Relaxed structures: F-43m GaSb(111)A on P-62m CaAgAs(10-10)

4 cells of GaSb(111)A on 2 of CaAgAs(10-10), with [10-1] along [1-213]; the film is strained by −1.3% and −4.0% in the plane and +1.5% along its normal. The learned potential PET-MAD placed the film on the substrate, for up to three pairs of terminations. DFT then relaxed up to 6 Å on each side of the interface, with the rest of the substrate held and the rest of the film rigid, and the same atoms of each slab alone.

The interface (24 Ag, 24 As, 24 Ca, 28 Ga and 28 Sb atoms), relaxed in r2SCAN+rVV10:
128
Lattice="4.2642 7.1804 0 -4.2642 7.1804 0 0 0 64" pbc="T T F"
As 0.001 0.005 7.738
As 0.001 7.186 7.738
Ca -0.001 2.899 7.826
Ca -0.001 10.079 7.826
Ag -2.132 5.588 7.995
Ag 2.132 5.588 7.995
Ag -2.137 8.082 9.287
Ag 2.127 8.082 9.287
As -2.132 10.751 9.74
As 2.132 10.751 9.74
Ca -0.001 5.732 10.339
Ca -0.001 12.912 10.339
Ca -0.001 2.072 11.383
Ca -0.001 9.253 11.383
As -2.133 7.178 11.904
As 2.131 7.178 11.904
Ag -2.132 4.486 12.392
Ag 2.132 4.486 12.392
As 0 3.59 13.944
Ca 0 6.562 13.944
Ag -2.132 8.979 13.944
Ag 2.132 8.979 13.944
As 0 10.771 13.944
Ca 0 13.742 13.944
Ag -2.132 4.486 15.495
Ag 2.132 4.486 15.495
As -2.132 7.18 16.016
As 2.132 7.18 16.016
Ca 0 2.104 16.517
Ca 0 9.285 16.517
Ca 0 5.695 17.589
Ca 0 12.875 17.589
As -2.132 3.59 18.089
As 2.132 3.59 18.089
Ag -2.132 8.076 18.61
Ag 2.132 8.076 18.61
As 0 0 20.162
Ca 0 2.971 20.162
Ag -2.132 5.388 20.162
Ag 2.132 5.388 20.162
As 0 7.18 20.162
Ca 0 10.152 20.162
Ag -2.132 8.076 21.714
Ag 2.132 8.076 21.714
As -2.132 3.59 22.235
As 2.132 3.59 22.235
Ca 0 5.695 22.735
Ca 0 12.875 22.735
Ca 0 2.104 23.807
Ca 0 9.285 23.807
As -2.132 7.18 24.308
As 2.132 7.18 24.308
Ag -2.132 4.486 24.829
Ag 2.132 4.486 24.829
As 0.002 3.587 26.33
As 0.002 10.754 26.326
Ca 0.001 6.561 26.413
Ag -2.132 8.96 26.384
Ag 2.136 8.961 26.384
Ca 0.002 13.729 26.407
Ag -2.14 4.564 27.857
Ag 2.148 4.563 27.857
As -2.152 7.162 28.464
As 2.158 7.161 28.459
Ca 0.006 2.135 28.9
Ca 0.002 9.317 28.91
Ca 0.003 5.681 30.245
As -2.124 10.762 30.308
As 2.134 10.756 30.306
Ca 0.008 12.859 30.437
Ag -2.06 8.173 30.928
Ag 2.064 8.166 30.915
Ga 0.017 7.899 32.649
Ga -1.921 4.138 32.713
Ga 1.962 4.153 32.717
Sb -2.309 6.673 33.272
Sb 2.359 6.688 33.268
Sb 0.026 2.488 33.419
Sb 0.02 10.312 33.587
Ga 0.029 3.114 35.959
Ga -2.089 6.764 35.97
Ga 2.146 6.766 35.968
Ga 0.028 10.353 36.171
Sb 0.029 5.535 36.907
Sb -2.119 9.149 36.998
Sb 2.176 9.15 36.997
Sb 0.028 12.803 36.977
Ga 0.028 5.551 39.608
Ga -2.104 9.141 39.608
Ga 2.16 9.141 39.608
Ga 0.028 12.732 39.608
Sb 0.028 0.786 40.548
Sb -2.104 4.376 40.548
Sb 2.16 4.376 40.548
Sb 0.028 7.966 40.548
Ga 0.028 0.764 43.19
Ga -2.104 4.354 43.19
Ga 2.16 4.354 43.19
Ga 0.028 7.945 43.19
Sb 0.028 3.179 44.13
Sb -2.104 6.769 44.13
Sb 2.16 6.769 44.13
Sb 0.028 10.36 44.13
Ga 0.028 3.158 46.771
Ga -2.104 6.748 46.771
Ga 2.16 6.748 46.771
Ga 0.028 10.338 46.771
Sb 0.028 5.573 47.711
Sb -2.104 9.163 47.711
Sb 2.16 9.163 47.711
Sb 0.028 12.753 47.711
Ga 0.028 5.551 50.353
Ga -2.104 9.141 50.353
Ga 2.16 9.141 50.353
Ga 0.028 12.732 50.353
Sb 2.159 4.385 51.129
Sb 0.031 0.788 51.343
Sb -2.105 4.384 51.347
Sb 0.025 7.968 51.341
Ga 2.166 4.414 53.645
Ga 0.158 0.731 54.062
Ga -2.11 4.543 54.065
Ga -0.099 7.9 54.058
Sb 0.068 3.243 54.848
Sb 2.164 6.788 54.881
Sb -0.015 10.414 54.854
Sb -2.106 6.813 55.294
Ga 2.155 4.386 56.282

The strained slab of F-43m GaSb(111)A alone (28 Ga and 28 Sb atoms), relaxed in r2SCAN+rVV10:
56
Lattice="4.2642 7.1804 0 -4.2642 7.1804 0 0 0 38.4" pbc="T T F"
Sb 0.034 2.575 7.741
Ga -1.874 4.347 7.74
Ga 1.941 4.347 7.739
Sb -2.376 6.88 7.748
Sb 2.454 6.878 7.747
Ga 0.039 7.72 7.738
Sb 0.034 10.327 7.841
Ga 0.04 3.051 10.409
Ga -2.09 6.681 10.421
Ga 2.172 6.681 10.42
Ga 0.041 10.279 10.521
Sb 0.041 5.485 11.371
Sb -2.096 9.086 11.417
Sb 2.178 9.085 11.416
Sb 0.041 12.713 11.413
Ga 0.045 5.526 14.039
Ga -2.087 9.116 14.039
Ga 2.177 9.116 14.039
Ga 0.045 12.707 14.039
Sb 0.045 0.761 14.979
Sb -2.087 4.351 14.979
Sb 2.177 4.351 14.979
Sb 0.045 7.941 14.979
Ga 0.045 0.739 17.62
Ga -2.087 4.329 17.62
Ga 2.177 4.329 17.62
Ga 0.045 7.92 17.62
Sb 0.045 3.154 18.56
Sb -2.087 6.745 18.56
Sb 2.177 6.745 18.56
Sb 0.045 10.335 18.56
Ga 0.045 3.133 21.201
Ga -2.087 6.723 21.201
Ga 2.177 6.723 21.201
Ga 0.045 10.313 21.201
Sb 0.045 5.548 22.142
Sb -2.087 9.138 22.142
Sb 2.177 9.138 22.142
Sb 0.045 12.728 22.142
Ga 0.045 5.526 24.783
Ga -2.087 9.116 24.783
Ga 2.177 9.116 24.783
Ga 0.045 12.707 24.783
Sb 2.176 4.36 25.56
Sb 0.049 0.763 25.773
Sb -2.088 4.359 25.777
Sb 0.042 7.943 25.771
Ga 2.183 4.389 28.076
Ga 0.175 0.706 28.492
Ga -2.093 4.518 28.495
Ga -0.082 7.875 28.488
Sb 0.085 3.218 29.279
Sb 2.181 6.763 29.311
Sb 0.002 10.389 29.284
Sb -2.089 6.788 29.724
Ga 2.172 4.361 30.712

The interface (24 Ag, 24 As, 24 Ca, 28 Ga and 28 Sb atoms), relaxed in r2SCAN+rVV10:
128
Lattice="4.2642 7.1804 0 -4.2642 7.1804 0 0 0 64" pbc="T T F"
Ag -2.136 8.409 7.702
Ag 2.128 8.409 7.702
As -2.13 3.754 7.931
As 2.134 3.754 7.931
Ca 0.002 5.638 8.298
Ca 0.002 12.818 8.298
Ca -0.003 2.271 9.528
Ca -0.003 9.451 9.528
As -2.133 7.157 9.973
As 2.131 7.157 9.973
Ag -2.136 4.495 10.526
Ag 2.128 4.495 10.526
Ca -0.001 6.577 12.031
Ca -0.001 13.757 12.031
As 0 3.614 12.107
Ag -2.131 8.998 12.052
Ag 2.133 8.998 12.052
As 0 10.794 12.107
Ag -2.132 4.486 13.582
Ag 2.132 4.486 13.582
As -2.132 7.18 14.102
As 2.132 7.18 14.102
Ca 0 2.104 14.603
Ca 0 9.285 14.603
Ca 0 5.695 15.675
Ca 0 12.875 15.675
As -2.132 3.59 16.175
As 2.132 3.59 16.175
Ag -2.132 8.076 16.696
Ag 2.132 8.076 16.696
As 0 0 18.248
Ca 0 2.971 18.248
Ag -2.132 5.388 18.248
Ag 2.132 5.388 18.248
As 0 7.18 18.248
Ca 0 10.152 18.248
Ag -2.132 8.076 19.8
Ag 2.132 8.076 19.8
As -2.132 3.59 20.321
As 2.132 3.59 20.321
Ca 0 5.695 20.821
Ca 0 12.875 20.821
Ca 0 2.104 21.893
Ca 0 9.285 21.893
As -2.132 7.18 22.394
As 2.132 7.18 22.394
Ag -2.132 4.486 22.915
Ag 2.132 4.486 22.915
As 0 3.59 24.466
Ca 0 6.562 24.466
Ag -2.132 8.979 24.466
Ag 2.132 8.979 24.466
As 0 10.771 24.466
Ca 0 13.742 24.466
Ag -2.132 4.486 26.018
Ag 2.132 4.486 26.018
As -2.13 7.194 26.502
As 2.134 7.197 26.493
Ca -0.002 2.104 27.075
Ca 0.008 9.285 27.072
Ca -0.008 5.661 28.035
Ca 0.014 12.842 28.034
As 2.137 3.601 28.622
As -2.128 3.607 28.718
Ag -2.125 8.149 29.066
Ag 2.134 8.126 29.055
As -0.001 0.095 30.388
As 0.012 7.266 30.392
Ag 2.142 5.532 30.461
Ag -2.132 5.582 30.563
Ca 0.005 3.02 30.87
Ca 0.012 10.193 30.867
Ga -0.075 0.348 32.839
Ga 2.152 4.401 32.795
Ga 0.105 7.528 32.841
Sb -2.116 8.962 33.416
Sb 2.148 9.157 33.364
Sb -0.384 5.051 33.492
Sb 0.429 12.232 33.482
Ga 2.155 8.851 35.998
Ga 0.005 5.192 36.106
Ga -2.108 8.864 36.077
Ga 0.055 12.371 36.101
Sb 0.009 2.79 37.042
Sb -2.104 6.43 37.029
Sb 2.163 6.415 36.953
Sb 0.039 9.971 37.041
Ga 0.026 2.8 39.653
Ga -2.106 6.39 39.653
Ga 2.158 6.39 39.653
Ga 0.026 9.98 39.653
Sb 0.026 0.385 40.593
Sb -2.107 3.975 40.593
Sb 2.158 3.975 40.593
Sb 0.026 7.565 40.593
Ga 0.026 0.406 43.235
Ga -2.106 3.997 43.235
Ga 2.158 3.997 43.235
Ga 0.026 7.587 43.235
Sb 0.026 5.172 44.175
Sb -2.106 8.762 44.175
Sb 2.158 8.762 44.175
Sb 0.026 12.352 44.175
Ga 0.026 5.193 46.816
Ga -2.106 8.784 46.816
Ga 2.158 8.784 46.816
Ga 0.026 12.374 46.816
Sb 0.026 2.778 47.756
Sb -2.107 6.369 47.756
Sb 2.158 6.369 47.756
Sb 0.026 9.959 47.756
Ga 0.026 2.8 50.398
Ga -2.106 6.39 50.398
Ga 2.158 6.39 50.398
Ga 0.026 9.98 50.398
Sb 0.025 0.376 51.174
Sb -2.103 3.973 51.388
Sb 2.155 3.973 51.386
Sb 0.025 7.557 51.392
Ga 0.032 0.347 53.691
Ga -1.976 4.029 54.107
Ga 2.031 4.041 54.103
Ga 0.02 7.398 54.11
Sb -2.149 8.708 54.898
Sb 2.198 8.698 54.893
Sb 0.03 12.334 54.926
Sb 0.024 5.128 55.339
Ga 0.021 0.374 56.327

The interface (24 Ag, 24 As, 24 Ca, 28 Ga and 28 Sb atoms), relaxed in r2SCAN+rVV10:
128
Lattice="4.2642 7.1804 0 -4.2642 7.1804 0 0 0 64" pbc="T T F"
Ca -0.002 1.94 7.586
Ca -0.002 9.12 7.586
As -2.134 7.3 7.975
As 2.13 7.3 7.975
Ag -2.136 4.766 8.715
Ag 2.128 4.766 8.715
As -0.002 3.612 10.004
Ca -0.002 6.623 10.009
As -0.002 10.793 10.004
Ca -0.002 13.804 10.009
Ag -2.133 9.016 10.082
Ag 2.131 9.016 10.082
Ag -2.132 4.492 11.624
Ag 2.132 4.492 11.624
As -2.133 7.19 12.145
As 2.131 7.19 12.145
Ca 0 2.104 12.612
Ca 0 9.285 12.612
Ca 0 5.695 13.684
Ca 0 12.875 13.684
As -2.132 3.59 14.184
As 2.132 3.59 14.184
Ag -2.132 8.076 14.705
Ag 2.132 8.076 14.705
As 0 0 16.257
Ca 0 2.971 16.257
Ag -2.132 5.388 16.257
Ag 2.132 5.388 16.257
As 0 7.18 16.257
Ca 0 10.152 16.257
Ag -2.132 8.076 17.809
Ag 2.132 8.076 17.809
As -2.132 3.59 18.33
As 2.132 3.59 18.33
Ca 0 5.695 18.831
Ca 0 12.875 18.831
Ca 0 2.104 19.902
Ca 0 9.285 19.902
As -2.132 7.18 20.403
As 2.132 7.18 20.403
Ag -2.132 4.486 20.924
Ag 2.132 4.486 20.924
As 0 3.59 22.476
Ca 0 6.562 22.476
Ag -2.132 8.979 22.476
Ag 2.132 8.979 22.476
As 0 10.771 22.476
Ca 0 13.742 22.476
Ag -2.132 4.486 24.027
Ag 2.132 4.486 24.027
As -2.132 7.18 24.548
As 2.132 7.18 24.548
Ca 0 2.104 25.049
Ca 0 9.285 25.049
Ca -0.001 5.705 26.124
Ca -0.001 12.87 26.119
As 2.132 3.591 26.594
As 2.129 10.771 26.594
Ag -2.12 8.072 27.134
Ag 2.115 8.071 27.135
Ag -2.115 5.462 28.613
Ag 2.109 5.464 28.613
As -0.001 0.02 28.706
Ca -0.003 2.965 28.661
As -0.004 7.218 28.74
Ca -0.004 10.112 28.691
Ag -2.292 8.159 30.434
Ag 2.267 8.157 30.419
As -2.12 3.637 30.544
As 2.112 3.639 30.544
Ca -0.004 12.701 31.129
Ca -0.005 5.588 31.184
Ga -0.004 0.922 32.878
Ga -2.33 4.194 32.981
Ga 2.318 4.197 32.982
Sb -1.984 6.871 33.307
Sb 1.974 6.872 33.305
Sb -0.007 9.737 33.613
Sb -0.006 3.309 33.822
Ga -2.167 6.812 36.065
Ga 2.157 6.813 36.063
Ga -0.005 10.36 36.141
Ga -0.005 3.205 36.417
Sb -0.005 12.787 37.046
Sb -0.004 5.699 37.077
Sb -2.107 9.184 37.144
Sb 2.096 9.184 37.144
Ga -0.005 5.615 39.749
Ga -2.137 9.206 39.749
Ga 2.127 9.206 39.749
Ga -0.005 12.796 39.749
Sb -0.005 0.85 40.689
Sb -2.137 4.44 40.689
Sb 2.127 4.44 40.689
Sb -0.005 8.03 40.689
Ga -0.005 0.828 43.33
Ga -2.137 4.419 43.33
Ga 2.127 4.419 43.33
Ga -0.005 8.009 43.33
Sb -0.005 3.244 44.27
Sb -2.137 6.834 44.27
Sb 2.127 6.834 44.27
Sb -0.005 10.424 44.27
Ga -0.005 3.222 46.912
Ga -2.137 6.812 46.912
Ga 2.127 6.812 46.912
Ga -0.005 10.402 46.912
Sb -0.005 5.637 47.852
Sb -2.137 9.227 47.852
Sb 2.127 9.227 47.852
Sb -0.005 12.817 47.852
Ga -0.005 5.615 50.493
Ga -2.137 9.206 50.493
Ga 2.127 9.206 50.493
Ga -0.005 12.796 50.493
Sb -2.138 4.449 51.27
Sb -0.008 0.852 51.482
Sb 2.127 4.448 51.488
Sb -0.001 8.033 51.484
Ga -2.131 4.478 53.786
Ga -0.132 0.784 54.199
Ga 2.122 4.607 54.206
Ga 0.125 7.976 54.202
Sb -0.048 3.297 54.994
Sb -2.133 6.852 55.021
Sb 0.035 10.488 54.989
Sb 2.125 6.878 55.434
Ga -2.142 4.451 56.422
